Relaxed structures: Pmmn Cu3Al(100) on P-4m2 HgCdTe2(100) [zincblende (110)]

4 cells of Cu3Al(100) on 3 of HgCdTe2(100), with [001] along [010]; the film is strained by +2.5% and −3.5% in the plane and +0.2% along its normal. The learned potential PET-MAD placed the film on the substrate, for up to three pairs of terminations. DFT then relaxed up to 6 Å on each side of the interface, with the rest of the substrate held and the rest of the film rigid, and the same atoms of each slab alone.

The interface (24 Al, 15 Cd, 72 Cu, 15 Hg and 30 Te atoms), relaxed in r2SCAN+rVV10:
156
Lattice="4.6089 0 0 0 19.6655 0 0 0 48" pbc="T T F"
Te 0.003 1.51 7.054
Te 0.003 8.066 7.054
Te 0.003 14.621 7.054
Cd 2.307 2.846 7.874
Cd 2.307 9.401 7.874
Cd 2.307 15.956 7.874
Hg 0.003 0.12 9.477
Hg 0.003 6.675 9.477
Hg 0.003 13.23 9.477
Te 2.305 4.975 9.645
Te 2.305 11.53 9.645
Te 2.305 18.086 9.645
Te 0 1.646 11.899
Cd 2.304 3.278 11.899
Te 0 8.201 11.899
Cd 2.304 9.833 11.899
Te 0 14.756 11.899
Cd 2.304 16.388 11.899
Hg 0 0 14.204
Te 2.304 4.909 14.204
Hg 0 6.555 14.204
Te 2.304 11.464 14.204
Hg 0 13.11 14.204
Te 2.304 18.02 14.204
Te 0 1.646 16.508
Cd 2.304 3.278 16.508
Te 0 8.201 16.508
Cd 2.304 9.833 16.508
Te 0 14.756 16.508
Cd 2.304 16.388 16.508
Hg 0 0 18.812
Te 2.304 4.909 18.812
Hg 0 6.555 18.812
Te 2.304 11.464 18.812
Hg 0 13.11 18.812
Te 2.304 18.02 18.812
Te 0 1.646 21.117
Cd 2.304 3.278 21.117
Te 0 8.201 21.117
Cd 2.304 9.833 21.117
Te 0 14.756 21.117
Cd 2.304 16.388 21.117
Hg 0 0 23.421
Te 2.304 4.909 23.421
Hg 0 6.555 23.421
Te 2.304 11.464 23.421
Hg 0 13.11 23.421
Te 2.304 18.02 23.421
Te 4.508 8.287 25.632
Te 0.029 1.728 25.685
Te 0.013 14.809 25.658
Cd 2.325 16.42 25.739
Cd 2.34 3.374 25.834
Cd 2.197 9.896 25.77
Te 2.265 5.05 28.17
Hg 0.355 7.544 28.246
Te 2.052 17.889 28.173
Hg 0.148 0.944 28.337
Te 2.23 11.244 28.297
Hg 4.483 14.196 28.339
Cu 1.223 9.287 30.295
Al 3.44 3.106 30.411
Cu 1.148 4.343 30.434
Cu 3.522 5.58 30.435
Cu 3.499 10.481 30.435
Cu 1.159 16.634 30.366
Al 3.519 17.869 30.436
Cu 1.134 19.138 30.446
Cu 1.145 1.906 30.538
Cu 1.223 6.813 30.528
Al 3.502 8.049 30.487
Cu 1.061 11.739 30.537
Al 3.372 12.96 30.523
Cu 3.432 15.396 30.479
Cu 3.425 0.691 30.557
Cu 1.125 14.21 30.59
Cu 2.019 3.133 32.549
Cu 4.335 4.338 32.497
Cu 4.342 6.803 32.55
Cu 2.022 8.06 32.528
Cu 4.377 9.279 32.482
Cu 4.35 16.634 32.486
Cu 2.016 17.881 32.524
Cu 4.336 19.096 32.541
Al 2.013 0.668 32.587
Cu 4.331 1.899 32.634
Al 2.046 5.576 32.566
Al 2.034 10.498 32.57
Cu 4.295 11.738 32.55
Cu 1.977 12.954 32.597
Cu 4.308 14.18 32.648
Al 2.025 15.433 32.554
Al 3.46 3.142 34.648
Cu 1.145 4.369 34.631
Cu 3.493 5.594 34.639
Cu 1.168 6.811 34.636
Al 3.47 8.049 34.606
Cu 1.156 9.275 34.637
Cu 3.492 10.489 34.639
Cu 1.145 11.72 34.648
Cu 1.145 16.645 34.629
Al 3.464 17.872 34.616
Cu 1.157 19.11 34.642
Cu 3.486 0.658 34.665
Cu 1.177 1.908 34.661
Al 3.454 12.945 34.666
Cu 1.166 14.193 34.66
Cu 3.477 15.43 34.654
Al 2.014 0.667 36.731
Cu 4.33 1.897 36.735
Cu 2.015 3.124 36.736
Cu 4.33 4.351 36.733
Al 2.014 5.584 36.731
Cu 4.33 6.814 36.735
Cu 2.015 8.041 36.736
Cu 4.33 9.268 36.733
Al 2.014 10.5 36.731
Cu 4.33 11.73 36.735
Cu 2.015 12.957 36.736
Cu 4.33 14.184 36.733
Al 2.014 15.416 36.731
Cu 4.33 16.646 36.735
Cu 2.015 17.873 36.736
Cu 4.33 19.101 36.733
Cu 3.457 0.665 38.8
Cu 1.163 1.889 38.808
Al 3.471 3.124 38.813
Cu 1.161 4.361 38.807
Cu 3.457 5.581 38.8
Cu 1.163 6.806 38.808
Al 3.471 8.041 38.813
Cu 1.161 9.278 38.807
Cu 3.457 10.498 38.8
Cu 1.163 11.722 38.808
Al 3.471 12.957 38.813
Cu 1.161 14.194 38.807
Cu 3.457 15.414 38.8
Cu 1.163 16.639 38.808
Al 3.471 17.873 38.813
Cu 1.161 19.11 38.807
Cu 4.34 1.896 40.878
Cu 2.034 3.124 40.886
Cu 4.339 4.353 40.878
Cu 4.34 6.812 40.878
Cu 2.034 8.04 40.886
Cu 4.339 9.27 40.878
Cu 4.34 11.729 40.878
Cu 2.034 12.957 40.886
Cu 4.339 14.186 40.878
Cu 4.34 16.645 40.878
Cu 2.034 17.873 40.886
Cu 4.339 19.102 40.878
Al 2.039 0.667 40.985
Al 2.039 5.583 40.985
Al 2.039 10.499 40.985
Al 2.039 15.416 40.985

The strained slab of Pmmn Cu3Al(100) alone (24 Al and 72 Cu atoms), relaxed in r2SCAN+rVV10:
96
Lattice="4.6089 0 0 0 19.6655 0 0 0 24" pbc="T T F"
Al 3.432 3.134 6.675
Al 3.432 8.05 6.675
Al 3.431 12.967 6.675
Al 3.431 17.883 6.675
Cu 3.444 0.676 6.785
Cu 1.141 1.901 6.789
Cu 1.141 4.367 6.788
Cu 3.445 5.592 6.785
Cu 1.141 6.818 6.789
Cu 1.141 9.283 6.789
Cu 3.444 10.508 6.785
Cu 1.14 11.734 6.789
Cu 1.14 14.199 6.789
Cu 3.443 15.425 6.786
Cu 1.14 16.65 6.789
Cu 1.14 19.116 6.788
Al 2.018 0.674 8.859
Cu 4.327 1.912 8.858
Cu 2.027 3.132 8.882
Cu 4.327 4.353 8.858
Al 2.018 5.59 8.859
Cu 4.327 6.829 8.858
Cu 2.028 8.049 8.883
Cu 4.327 9.27 8.858
Al 2.018 10.507 8.859
Cu 4.326 11.745 8.858
Cu 2.027 12.965 8.882
Cu 4.326 14.186 8.858
Al 2.017 15.423 8.86
Cu 4.326 16.661 8.858
Cu 2.027 17.882 8.882
Cu 4.327 19.102 8.858
Cu 3.487 10.506 10.95
Cu 3.487 0.673 10.95
Cu 1.161 1.898 10.951
Al 3.472 3.131 10.957
Cu 1.162 4.365 10.951
Cu 3.488 5.59 10.95
Cu 1.162 6.814 10.951
Al 3.473 8.048 10.957
Cu 1.162 9.282 10.951
Cu 1.161 11.73 10.951
Al 3.472 12.964 10.957
Cu 1.161 14.198 10.951
Cu 3.487 15.422 10.95
Cu 1.161 16.647 10.951
Al 3.472 17.881 10.957
Cu 1.161 19.115 10.951
Al 2.015 0.674 13.036
Cu 4.331 1.904 13.04
Cu 2.017 3.131 13.041
Cu 4.331 4.358 13.038
Al 2.015 5.59 13.036
Cu 4.331 6.82 13.04
Cu 2.017 8.047 13.041
Cu 4.331 9.275 13.038
Al 2.015 10.507 13.036
Cu 4.331 11.737 13.04
Cu 2.017 12.964 13.041
Cu 4.331 14.191 13.038
Al 2.015 15.423 13.036
Cu 4.331 16.653 13.04
Cu 2.017 17.88 13.041
Cu 4.331 19.108 13.038
Cu 3.458 0.672 15.105
Cu 1.164 1.896 15.113
Al 3.473 3.131 15.118
Cu 1.163 4.368 15.112
Cu 3.458 5.588 15.105
Cu 1.164 6.813 15.113
Al 3.473 8.048 15.118
Cu 1.163 9.285 15.112
Cu 3.458 10.505 15.105
Cu 1.164 11.729 15.113
Al 3.473 12.964 15.118
Cu 1.163 14.201 15.112
Cu 3.458 15.421 15.105
Cu 1.164 16.646 15.113
Al 3.473 17.88 15.118
Cu 1.163 19.117 15.112
Cu 4.341 1.903 17.183
Cu 2.035 3.131 17.191
Cu 4.34 4.36 17.183
Cu 4.341 6.819 17.183
Cu 2.035 8.047 17.191
Cu 4.34 9.277 17.183
Cu 4.341 11.736 17.183
Cu 2.035 12.963 17.191
Cu 4.34 14.193 17.183
Cu 4.341 16.652 17.183
Cu 2.035 17.88 17.191
Cu 4.34 19.109 17.183
Al 2.041 0.674 17.29
Al 2.041 5.59 17.29
Al 2.041 10.506 17.29
Al 2.041 15.423 17.29

The interface (24 Al, 15 Cd, 72 Cu, 15 Hg and 30 Te atoms), relaxed in r2SCAN+rVV10:
156
Lattice="4.6089 0 0 0 19.6655 0 0 0 48" pbc="T T F"
Te 2.302 4.779 7.101
Te 2.302 11.334 7.101
Te 2.302 17.889 7.101
Hg 4.608 6.106 7.899
Hg 4.608 12.661 7.899
Hg 4.608 19.216 7.899
Cd 2.307 3.359 9.541
Cd 2.307 9.914 9.541
Cd 2.307 16.469 9.541
Te 0.002 1.704 9.643
Te 0.002 8.259 9.643
Te 0.002 14.814 9.643
Hg 0 0 11.923
Te 2.304 4.909 11.923
Hg 0 6.555 11.923
Te 2.304 11.464 11.923
Hg 0 13.11 11.923
Te 2.304 18.02 11.923
Te 0 1.646 14.228
Cd 2.304 3.278 14.228
Te 0 8.201 14.228
Cd 2.304 9.833 14.228
Te 0 14.756 14.228
Cd 2.304 16.388 14.228
Hg 0 0 16.532
Te 2.304 4.909 16.532
Hg 0 6.555 16.532
Te 2.304 11.464 16.532
Hg 0 13.11 16.532
Te 2.304 18.02 16.532
Te 0 1.646 18.837
Cd 2.304 3.278 18.837
Te 0 8.201 18.837
Cd 2.304 9.833 18.837
Te 0 14.756 18.837
Cd 2.304 16.388 18.837
Hg 0 0 21.141
Te 2.304 4.909 21.141
Hg 0 6.555 21.141
Te 2.304 11.464 21.141
Hg 0 13.11 21.141
Te 2.304 18.02 21.141
Te 0 1.646 23.445
Cd 2.304 3.278 23.445
Te 0 8.201 23.445
Cd 2.304 9.833 23.445
Te 0 14.756 23.445
Cd 2.304 16.388 23.445
Te 2.279 4.905 25.748
Te 2.304 11.511 25.716
Te 2.412 18.049 25.703
Hg 0.131 19.661 25.72
Hg 4.583 6.534 25.75
Hg 4.598 13.147 25.803
Te 4.563 1.715 27.974
Te 0.022 8.224 28.044
Cd 2.151 10.209 28.149
Te 0.122 14.837 28.106
Cd 2.259 3.649 28.237
Cd 2.259 17.127 28.288
Al 3.536 0.591 30.307
Cu 1.163 6.804 30.326
Cu 3.573 12.947 30.295
Cu 1.236 1.878 30.389
Al 3.45 5.543 30.403
Cu 3.494 8.004 30.412
Cu 1.26 11.688 30.363
Cu 1.232 14.117 30.414
Cu 1.255 19.024 30.361
Cu 3.51 3.103 30.491
Cu 1.159 4.366 30.508
Cu 1.22 9.256 30.465
Al 3.553 10.527 30.504
Al 3.454 15.396 30.51
Cu 3.523 17.845 30.479
Cu 1.17 16.61 30.559
Cu 2.079 0.629 32.425
Al 2.145 12.917 32.425
Cu 4.384 1.851 32.477
Al 2.06 3.088 32.537
Cu 4.361 4.322 32.54
Cu 4.393 6.764 32.509
Al 2.074 7.992 32.474
Cu 4.391 9.24 32.512
Cu 4.452 11.71 32.496
Cu 4.412 14.155 32.528
Cu 4.418 19.079 32.461
Cu 2.065 5.55 32.562
Cu 2.097 10.461 32.592
Cu 2.053 15.372 32.567
Cu 4.376 16.61 32.558
Al 2.099 17.844 32.598
Al 3.504 0.626 34.567
Cu 1.204 1.857 34.58
Cu 3.535 3.076 34.61
Cu 1.201 4.306 34.616
Al 3.523 5.546 34.62
Cu 1.218 6.777 34.603
Cu 3.534 8.011 34.583
Cu 1.221 9.226 34.605
Al 3.552 10.466 34.62
Cu 1.224 11.708 34.605
Cu 3.54 12.92 34.589
Cu 1.227 14.138 34.601
Al 3.53 15.381 34.615
Cu 1.222 16.613 34.628
Cu 3.559 17.846 34.635
Cu 1.207 19.073 34.598
Cu 2.071 0.635 36.696
Cu 4.386 1.862 36.694
Al 2.07 3.094 36.691
Cu 4.385 4.324 36.695
Cu 2.071 5.551 36.696
Cu 4.386 6.778 36.694
Al 2.07 8.01 36.691
Cu 4.385 9.24 36.695
Cu 2.071 10.467 36.696
Cu 4.386 11.695 36.694
Al 2.07 12.927 36.691
Cu 4.385 14.157 36.695
Cu 2.071 15.384 36.696
Cu 4.386 16.611 36.694
Al 2.07 17.843 36.691
Cu 4.385 19.073 36.695
Al 3.527 0.635 38.774
Cu 1.217 1.872 38.768
Cu 3.513 3.092 38.761
Cu 1.219 4.316 38.769
Al 3.527 5.551 38.774
Cu 1.217 6.788 38.768
Cu 3.513 8.008 38.761
Cu 1.219 9.233 38.769
Al 3.527 10.468 38.774
Cu 1.217 11.704 38.768
Cu 3.513 12.924 38.761
Cu 1.219 14.149 38.769
Al 3.527 15.384 38.774
Cu 1.217 16.621 38.768
Cu 3.513 17.841 38.761
Cu 1.219 19.066 38.769
Cu 2.089 0.634 40.846
Cu 4.395 1.864 40.839
Cu 4.395 4.323 40.839
Cu 2.089 5.551 40.846
Cu 4.395 6.78 40.839
Cu 4.395 9.239 40.839
Cu 2.089 10.467 40.846
Cu 4.395 11.697 40.839
Cu 4.395 14.156 40.839
Cu 2.089 15.383 40.846
Cu 4.395 16.613 40.839
Cu 4.395 19.072 40.839
Al 2.095 3.094 40.945
Al 2.095 8.01 40.945
Al 2.095 12.926 40.945
Al 2.095 17.843 40.945
